Relaxed structures from a DFT study of the reaction NH3* + Cl* → NH2* + HCl* on Rh(111) precovered with 6.0 Cl per nm²

They can include metastable forms and reference structures, such as a clean host or a free molecule. Learned potentials proposed many of the starting structures, and made any amorphous part.

A slab (Cl6Rh64), relaxed in rev-vdW-DF2 with the first 32 atoms held:
70
Lattice="10.7803 0 0 -5.3901 9.336 0 0 0 22.5" pbc="T T F"
Rh 0 1.556 6
Rh 2.695 1.556 6
Rh 5.39 1.556 6
Rh 8.085 1.556 6
Rh -1.347 3.89 6
Rh 1.347 3.89 6
Rh 4.043 3.89 6
Rh 6.738 3.89 6
Rh -2.695 6.224 6
Rh 0 6.224 6
Rh 2.695 6.224 6
Rh 5.39 6.224 6
Rh -4.043 8.558 6
Rh -1.348 8.558 6
Rh 1.348 8.558 6
Rh 4.043 8.558 6
Rh 1.347 0.778 8.2
Rh 4.043 0.778 8.2
Rh 6.738 0.778 8.2
Rh 9.433 0.778 8.2
Rh 0 3.112 8.2
Rh 2.695 3.112 8.2
Rh 5.39 3.112 8.2
Rh 8.085 3.112 8.2
Rh -1.347 5.446 8.2
Rh 1.347 5.446 8.2
Rh 4.043 5.446 8.2
Rh 6.738 5.446 8.2
Rh -2.695 7.78 8.2
Rh 0 7.78 8.2
Rh 2.695 7.78 8.2
Rh 5.39 7.78 8.2
Rh 0.008 0.011 10.405
Rh 5.385 0 10.361
Rh 1.352 2.325 10.377
Rh 6.739 2.319 10.402
Rh 9.425 2.334 10.368
Rh 4.045 2.35 10.373
Rh -2.679 4.673 10.401
Rh -0.003 4.681 10.373
Rh 2.684 4.663 10.37
Rh 5.394 4.669 10.354
Rh -1.353 7.007 10.36
Rh 1.358 6.996 10.369
Rh 4.043 7.018 10.371
Rh 6.722 6.997 10.375
Rh -2.687 9.33 10.389
Rh 2.683 9.333 10.376
Rh 0.032 1.545 12.537
Rh 1.352 3.908 12.53
Rh 4.048 3.89 12.527
Rh 6.763 3.874 12.513
Rh -0.003 6.211 12.534
Rh 2.685 6.225 12.528
Rh 5.391 6.228 12.528
Rh -1.354 8.556 12.511
Rh 1.35 8.555 12.526
Rh 8.047 1.549 12.578
Rh 2.703 1.566 12.562
Rh 5.382 1.599 12.579
Rh -1.38 3.919 12.559
Rh -2.736 6.205 12.584
Rh -4.058 8.554 12.572
Rh 4.026 8.57 12.561
Cl 0.031 3.213 14.408
Cl 3.983 5.473 14.418
Cl 0.105 7.671 14.422
Cl 8.762 0.367 14.549
Cl 4.008 1.577 14.55
Cl -3.431 7.396 14.553
